Relaxed structures: Fm-3m HfO2(111) on Fd-3m C(110)

4 cells of HfO2(111) on 5 of C(110), with [10-1] along [001]; the film is strained by +2.0% and −0.1% in the plane and −0.9% along its normal. The learned potential PET-MAD placed the film on the substrate, for up to three pairs of terminations. DFT then relaxed up to 6 Å on each side of the interface, with the rest of the substrate held and the rest of the film rigid, and the same atoms of each slab alone.

The interface (110 C, 10 H, 28 Hf and 56 O atoms), relaxed in r2SCAN+rVV10:
204
Lattice="0 3.5588 0 -12.5823 0 0 0 0 48" pbc="T T F"
H -10.067 1.197 7.075
H -7.551 1.197 7.075
H -5.034 1.197 7.075
H -2.518 1.197 7.075
H -0.001 1.197 7.075
H -11.325 3.25 7.075
H -8.808 3.25 7.075
H -6.292 3.25 7.075
H -3.775 3.25 7.075
H -1.259 3.25 7.075
C -10.066 1.797 7.986
C -7.55 1.797 7.986
C -5.033 1.797 7.986
C -2.517 1.797 7.986
C 0 1.797 7.986
C -11.324 2.65 7.986
C -8.808 2.65 7.986
C -6.291 2.65 7.986
C -3.775 2.65 7.986
C -1.258 2.65 7.986
C -11.325 0.003 9.214
C -8.808 0.003 9.214
C -6.292 0.003 9.214
C -3.775 0.003 9.214
C -1.259 0.003 9.214
C -10.066 0.886 9.215
C -7.55 0.886 9.215
C -5.033 0.886 9.215
C -2.517 0.886 9.215
C 0 0.886 9.215
C -10.066 1.778 10.471
C -7.549 1.778 10.471
C -5.033 1.778 10.471
C -2.516 1.778 10.471
C 0 1.778 10.471
C -11.325 2.669 10.47
C -8.808 2.669 10.47
C -6.292 2.669 10.47
C -3.775 2.669 10.47
C -1.259 2.669 10.47
C -11.324 0 11.725
C -8.808 0 11.725
C -6.291 0 11.725
C -3.775 0 11.725
C -1.258 0 11.725
C -10.066 0.89 11.725
C -7.549 0.89 11.725
C -5.033 0.89 11.725
C -2.517 0.89 11.725
C 0 0.89 11.725
C -10.066 1.779 12.983
C -7.549 1.779 12.983
C -5.033 1.779 12.983
C -2.517 1.779 12.983
C 0 1.779 12.983
C -11.324 2.669 12.983
C -8.808 2.669 12.983
C -6.291 2.669 12.983
C -3.775 2.669 12.983
C -1.258 2.669 12.983
C -11.324 0 14.242
C -8.808 0 14.242
C -6.291 0 14.242
C -3.775 0 14.242
C -1.258 0 14.242
C -10.066 0.89 14.242
C -7.549 0.89 14.242
C -5.033 0.89 14.242
C -2.517 0.89 14.242
C 0 0.89 14.242
C -10.066 1.779 15.5
C -7.549 1.779 15.5
C -5.033 1.779 15.5
C -2.517 1.779 15.5
C 0 1.779 15.5
C -11.324 2.669 15.5
C -8.808 2.669 15.5
C -6.291 2.669 15.5
C -3.775 2.669 15.5
C -1.258 2.669 15.5
C -11.324 0 16.758
C -8.808 0 16.758
C -6.291 0 16.758
C -3.775 0 16.758
C -1.258 0 16.758
C -10.066 0.89 16.758
C -7.549 0.89 16.758
C -5.033 0.89 16.758
C -2.517 0.89 16.758
C 0 0.89 16.758
C -12.578 1.779 18.009
C -10.066 1.783 18.006
C -7.551 1.777 18.016
C -5.029 1.778 18.038
C -2.517 1.785 18.022
C -11.322 2.662 18.015
C -8.809 2.668 18.013
C -6.29 2.658 18.009
C -3.775 2.675 18.031
C -1.255 2.663 17.997
C -11.319 0.008 19.279
C -8.823 0.009 19.271
C -6.298 0.019 19.306
C -3.756 0.006 19.334
C -1.242 0.036 19.266
C -12.568 0.878 19.257
C -10.072 0.872 19.281
C -7.572 0.874 19.267
C -5.034 0.865 19.323
C -2.503 0.885 19.273
C -6.273 2.53 20.345
C -10.055 1.814 20.441
C -1.206 2.629 20.355
C -7.59 1.805 20.511
C -2.451 1.839 20.511
C -0.018 1.813 20.483
C -11.329 2.615 20.524
C -8.866 2.647 20.497
C -5.038 1.849 20.56
C -3.758 2.644 20.556
O -7.615 1.06 21.715
O -2.22 1.18 21.781
O -11.383 3.274 21.853
Hf -0.154 1.153 22.655
Hf -9.276 3.389 22.691
O -5.241 3.216 22.782
Hf -3.228 3.171 22.824
Hf -6.083 1.442 23.01
O -10.061 1.53 23.396
O -1.103 3.052 23.413
O -3.85 1.389 23.643
O -7.513 3.069 23.668
O -12.353 1.323 24.765
O -6.099 1.373 25.039
O -9.489 3.232 25.179
O -3.071 3.167 25.187
Hf -10.396 1.451 25.694
Hf -0.925 3.162 25.748
Hf -4.07 1.382 25.791
Hf -7.274 3.179 25.777
O -8.237 1.412 26.43
O -1.842 1.38 26.419
O -11.572 3.143 26.496
O -5.206 3.162 26.511
O -10.372 1.39 27.925
O -4.081 1.39 27.925
O -7.226 3.169 27.925
O -0.935 3.169 27.925
Hf -8.279 1.39 28.638
Hf -1.988 1.39 28.638
Hf -11.425 3.169 28.638
Hf -5.134 3.169 28.638
O -12.479 1.389 29.35
O -6.187 1.389 29.35
O -9.333 3.169 29.35
O -3.042 3.169 29.35
O -8.275 1.39 30.807
O -1.984 1.39 30.807
O -11.421 3.169 30.807
O -5.129 3.169 30.807
Hf -12.473 1.39 31.52
Hf -6.182 1.39 31.52
Hf -9.328 3.169 31.52
Hf -3.037 3.169 31.52
O -10.382 1.389 32.233
O -4.09 1.389 32.233
O -7.236 3.169 32.233
O -0.945 3.169 32.233
O -12.469 1.39 33.689
O -6.178 1.39 33.689
O -9.323 3.169 33.689
O -3.032 3.169 33.689
Hf -10.377 1.39 34.402
Hf -4.085 1.39 34.402
Hf -7.231 3.169 34.402
Hf -0.94 3.169 34.402
O -8.284 1.389 35.115
O -1.993 1.389 35.115
O -11.43 3.169 35.115
O -5.139 3.169 35.115
O -10.353 1.388 36.582
O -4.062 1.388 36.582
O -7.208 3.167 36.582
O -0.916 3.167 36.582
Hf -8.251 1.385 37.295
Hf -1.96 1.385 37.295
Hf -11.397 3.165 37.295
Hf -5.106 3.165 37.295
O -12.452 1.387 38.024
O -6.161 1.387 38.024
O -9.307 3.167 38.024
O -3.016 3.167 38.024
O -8.22 1.387 39.423
O -1.929 1.387 39.423
O -11.366 3.167 39.423
O -5.074 3.167 39.423
Hf -12.471 1.389 40.143
Hf -6.179 1.389 40.143
Hf -9.325 3.168 40.143
Hf -3.034 3.168 40.143
O -10.296 1.388 40.926
O -4.005 1.388 40.926
O -7.151 3.168 40.926
O -0.86 3.168 40.926

The strained slab of Fm-3m HfO2(111) alone (28 Hf and 56 O atoms), relaxed in r2SCAN+rVV10:
84
Lattice="0 3.5588 0 -12.5823 0 0 0 0 32" pbc="T T F"
O -11.356 3.187 6.571
O -5.064 3.186 6.571
O -8.425 1.408 6.678
O -2.134 1.407 6.679
Hf -12.443 1.407 7.446
Hf -6.151 1.408 7.446
Hf -9.381 3.188 7.359
Hf -3.09 3.187 7.359
O -7.146 3.187 8.063
O -0.855 3.186 8.063
O -10.506 1.407 8.197
O -4.214 1.407 8.197
O -9.254 3.187 9.466
O -2.963 3.187 9.466
O -12.563 1.407 9.586
O -6.272 1.408 9.586
Hf -7.253 3.187 10.235
Hf -0.962 3.187 10.235
Hf -10.357 1.408 10.281
Hf -4.066 1.408 10.281
O -11.379 3.187 10.941
O -5.088 3.187 10.941
O -8.343 1.408 11.007
O -2.052 1.407 11.007
O -10.363 1.408 12.447
O -4.072 1.408 12.447
O -7.217 3.187 12.447
O -0.926 3.187 12.447
Hf -8.27 1.408 13.16
Hf -1.979 1.408 13.16
Hf -11.416 3.187 13.16
Hf -5.125 3.187 13.16
O -12.469 1.408 13.872
O -6.178 1.408 13.872
O -9.324 3.187 13.872
O -3.033 3.187 13.872
O -8.265 1.408 15.329
O -1.974 1.408 15.329
O -11.411 3.187 15.329
O -5.12 3.187 15.329
Hf -12.464 1.408 16.042
Hf -6.173 1.408 16.042
Hf -9.319 3.187 16.042
Hf -3.027 3.187 16.042
O -10.372 1.408 16.755
O -4.081 1.408 16.755
O -7.227 3.187 16.755
O -0.935 3.187 16.755
O -12.46 1.408 18.211
O -6.168 1.408 18.211
O -9.314 3.187 18.211
O -3.023 3.187 18.211
Hf -10.367 1.408 18.924
Hf -4.076 1.408 18.924
Hf -7.221 3.187 18.924
Hf -0.93 3.187 18.924
O -8.275 1.408 19.637
O -1.984 1.408 19.637
O -11.421 3.187 19.637
O -5.13 3.187 19.637
O -10.344 1.406 21.104
O -4.053 1.406 21.104
O -7.198 3.186 21.104
O -0.907 3.186 21.104
Hf -8.242 1.404 21.817
Hf -1.95 1.404 21.817
Hf -11.387 3.183 21.817
Hf -5.096 3.183 21.817
O -12.443 1.406 22.546
O -6.152 1.406 22.546
O -9.297 3.185 22.546
O -3.006 3.185 22.546
O -8.211 1.406 23.945
O -1.92 1.406 23.945
O -11.356 3.185 23.945
O -5.065 3.185 23.945
Hf -12.461 1.407 24.664
Hf -6.17 1.407 24.664
Hf -9.316 3.187 24.664
Hf -3.025 3.187 24.664
O -10.287 1.407 25.448
O -3.996 1.407 25.448
O -7.141 3.186 25.448
O -0.85 3.186 25.448
